Relaxed structures: Pnna SnWO4(010) on Pnma Tl2BeF4(100)

2 cells of SnWO4(010) on 1 of Tl2BeF4(100), with [100] along [010]; the film is strained by +3.0% and +2.3% in the plane and −1.4% along its normal. The learned potential PET-MAD placed the film on the substrate, for up to three pairs of terminations. DFT then relaxed up to 6 Å on each side of the interface, with the rest of the substrate held and the rest of the film rigid, and the same atoms of each slab alone.

The interface (10 Be, 40 F, 64 O, 16 Sn, 20 Tl and 16 W atoms), relaxed in r2SCAN+rVV10:
166
Lattice="5.7316 0 0 0 10.1866 0 0 0 56" pbc="T T F"
Tl 4.237 3.011 6.715
F 4.297 6.344 7.309
F 2.814 1.421 8.07
F 0.285 1.886 8.058
Tl 4.283 8.884 8.092
F 1.147 9.668 8.27
Be 1.417 0.964 8.633
Be 4.277 5.874 8.746
F 4.255 4.3 8.846
F 3.03 6.42 9.509
F 5.532 6.395 9.522
Tl 1.407 4.274 9.608
F 1.444 1.12 10.185
Tl 4.3 1.88 10.534
Tl 1.422 8.328 10.672
F 4.301 9.255 11.021
F 0.168 3.583 12.148
Tl 4.292 6.07 12.069
F 2.7 3.581 12.151
F 1.431 5.744 12.24
Be 4.299 9.357 12.566
Be 1.433 4.264 12.736
F 4.299 0.654 13.067
F 3.027 8.681 13.149
F 5.571 8.681 13.149
Tl 1.433 0.926 13.296
F 1.433 4.175 14.28
Tl 4.299 3.152 14.45
Tl 1.433 7.035 14.651
F 4.299 6.012 14.822
Tl 4.299 9.261 15.806
F 0.161 1.505 15.952
F 2.705 1.505 15.952
F 1.433 9.533 16.034
Be 4.299 5.923 16.365
Be 1.433 0.83 16.535
F 4.299 4.439 16.866
F 3.027 6.598 16.948
F 5.571 6.598 16.948
Tl 1.433 4.167 17.095
F 1.433 0.918 18.079
Tl 4.299 1.942 18.249
Tl 1.433 8.245 18.45
F 4.299 9.268 18.621
Tl 4.299 6.019 19.605
F 0.161 3.588 19.752
F 2.705 3.588 19.752
F 1.433 5.747 19.833
Be 4.299 9.357 20.164
Be 1.428 4.266 20.336
F 4.329 0.642 20.677
Tl 1.404 0.984 20.798
F 5.552 8.648 20.764
F 3.034 8.674 20.752
F 1.415 4.213 21.861
Tl 4.173 3.218 22.256
Tl 1.571 6.902 22.421
F 4.696 6.356 22.803
F 0.206 1.527 23.118
Tl 4.267 9.321 23.212
F 1.321 9.513 23.532
Be 1.147 0.774 24.056
F 2.503 1.4 24.338
Be 4.557 5.951 24.271
F 4.256 4.476 24.477
F 3.46 6.8 24.979
F 0.174 6.299 25.094
F 0.302 0.636 25.44
Tl 2.334 4.734 26.275
Tl 2.577 9.645 26.422
Sn 5.386 2.232 26.781
Sn 5.296 7.478 26.863
O 4.505 5.736 27.75
O 4.491 0.637 27.829
O 1.465 1.796 27.79
O 1.446 6.994 27.755
O 0.078 3.618 28.926
O 3.012 3.784 28.879
O 0.07 8.733 29.027
O 3.001 8.891 28.961
W 4.771 4.996 29.449
W 1.926 2.484 29.451
W 1.907 7.564 29.468
W 4.774 10.126 29.532
O 3.139 6.347 29.935
O 3.155 1.291 29.996
O 0.303 6.131 29.991
O 0.314 1.065 30.055
O 1.455 3.235 31.113
O 4.302 4.271 31.14
O 1.466 8.274 31.157
O 4.292 9.395 31.212
Sn 5.18 2.673 32.337
Sn 2.318 4.821 32.345
Sn 5.18 7.766 32.337
Sn 2.318 9.915 32.345
O 3.173 3.216 33.533
O 0.32 4.278 33.536
O 3.173 8.309 33.533
O 0.32 9.371 33.536
O 1.616 1.198 34.687
O 4.481 1.165 34.658
O 1.616 6.292 34.687
O 4.481 6.259 34.658
W 2.761 2.479 35.22
W 5.627 5.026 35.217
W 2.761 7.573 35.22
W 5.627 10.12 35.217
O 4.48 3.746 35.747
O 4.48 8.839 35.747
O 1.613 3.71 35.775
O 1.613 8.804 35.775
O 0.308 0.669 36.901
O 3.188 1.729 36.898
O 0.308 5.763 36.901
O 3.188 6.822 36.898
Sn 2.318 0.123 38.1
Sn 5.182 2.279 38.091
Sn 2.318 5.216 38.1
Sn 5.182 7.372 38.091
O 4.311 0.671 39.287
O 1.457 1.737 39.284
O 4.311 5.764 39.287
O 1.457 6.831 39.284
O 3.017 3.749 40.437
O 0.15 3.784 40.413
O 3.017 8.842 40.437
O 0.15 8.877 40.413
W 1.871 2.469 40.97
W 4.736 5.018 40.97
W 1.871 7.562 40.97
W 4.736 10.111 40.97
O 0.155 1.2 41.501
O 3.022 1.24 41.527
O 0.155 6.294 41.501
O 3.022 6.333 41.527
O 1.447 3.215 42.651
O 4.319 4.285 42.655
O 1.447 8.309 42.651
O 4.319 9.378 42.655
Sn 5.18 2.673 43.844
Sn 5.18 7.766 43.844
Sn 2.318 4.821 43.852
Sn 2.318 9.915 43.852
O 3.198 3.214 44.992
O 3.198 8.308 44.992
O 0.326 4.27 45.071
O 0.326 9.363 45.071
O 4.257 1.091 46.148
O 1.366 1.453 46.098
O 4.257 6.185 46.148
O 1.366 6.546 46.098
W 2.702 2.46 46.672
W 5.495 5.006 46.71
W 2.702 7.553 46.672
W 5.495 10.099 46.71
O 4.475 3.67 47.25
O 4.475 8.763 47.25
O 1.781 3.941 47.286
O 1.781 9.034 47.286
O 0.246 0.569 48.347
O 2.928 1.655 48.306
O 0.246 5.663 48.347
O 2.928 6.749 48.306
Sn 2.075 5.053 49.172
Sn 2.075 10.146 49.172

The strained slab of Pnna SnWO4(010) alone (64 O, 16 Sn and 16 W atoms), relaxed in r2SCAN+rVV10:
96
Lattice="5.7316 0 0 0 10.1866 0 0 0 35.84" pbc="T T F"
Sn 5.379 2.426 6.868
Sn 5.38 7.518 6.867
O 4.541 0.712 7.699
O 1.473 1.802 7.661
O 4.541 5.805 7.7
O 1.473 6.895 7.661
O 5.695 3.522 8.741
O 3.009 3.776 8.738
O 5.695 8.616 8.741
O 3.01 8.869 8.738
W 1.971 2.456 9.297
W 4.764 5.013 9.345
W 1.972 7.55 9.296
W 4.764 10.107 9.344
O 0.38 0.916 9.908
O 3.217 1.275 9.857
O 0.38 6.009 9.908
O 3.217 6.368 9.857
O 1.418 3.201 10.929
O 1.418 8.295 10.929
O 4.268 4.252 11.017
O 4.268 9.346 11.017
Sn 5.149 2.646 12.162
Sn 2.287 4.794 12.17
Sn 5.149 7.739 12.162
Sn 2.287 9.887 12.17
O 3.143 3.188 13.357
O 0.289 4.251 13.36
O 3.143 8.282 13.357
O 0.289 9.344 13.36
O 4.451 1.138 14.483
O 1.586 1.171 14.512
O 4.451 6.231 14.483
O 1.586 6.265 14.512
W 2.73 2.452 15.045
W 5.596 4.999 15.041
W 2.73 7.546 15.045
W 5.596 10.092 15.041
O 1.582 3.683 15.6
O 4.449 3.719 15.571
O 1.582 8.777 15.6
O 4.449 8.812 15.571
O 0.278 0.642 16.726
O 3.157 1.702 16.723
O 0.278 5.735 16.726
O 3.157 6.795 16.723
Sn 2.288 0.096 17.925
Sn 5.152 2.252 17.915
Sn 2.288 5.189 17.925
Sn 5.152 7.345 17.915
O 4.281 0.644 19.112
O 1.427 1.71 19.108
O 4.281 5.737 19.112
O 1.427 6.803 19.108
O 0.12 3.756 20.238
O 0.12 8.85 20.238
O 2.986 3.722 20.261
O 2.986 8.815 20.261
W 1.841 2.442 20.795
W 4.706 4.99 20.795
W 1.841 7.535 20.795
W 4.706 10.084 20.795
O 0.124 1.173 21.325
O 0.124 6.266 21.325
O 2.991 1.212 21.351
O 2.991 6.306 21.351
O 1.417 3.188 22.476
O 4.289 4.257 22.48
O 1.417 8.281 22.476
O 4.289 9.351 22.48
Sn 5.149 2.646 23.669
Sn 2.287 4.794 23.677
Sn 5.149 7.739 23.669
Sn 2.287 9.887 23.677
O 3.167 3.187 24.816
O 3.167 8.28 24.816
O 0.296 4.243 24.895
O 0.296 9.336 24.895
O 1.335 1.425 25.923
O 1.335 6.519 25.923
O 4.227 1.064 25.973
O 4.227 6.158 25.973
W 2.671 2.433 26.497
W 5.465 4.979 26.535
W 2.671 7.526 26.497
W 5.465 10.072 26.535
O 4.445 3.643 27.075
O 1.75 3.914 27.11
O 4.445 8.736 27.075
O 1.75 9.007 27.11
O 2.897 1.628 28.131
O 2.897 6.721 28.131
O 0.216 0.542 28.172
O 0.216 5.635 28.172
Sn 2.045 5.025 28.997
Sn 2.045 10.119 28.997
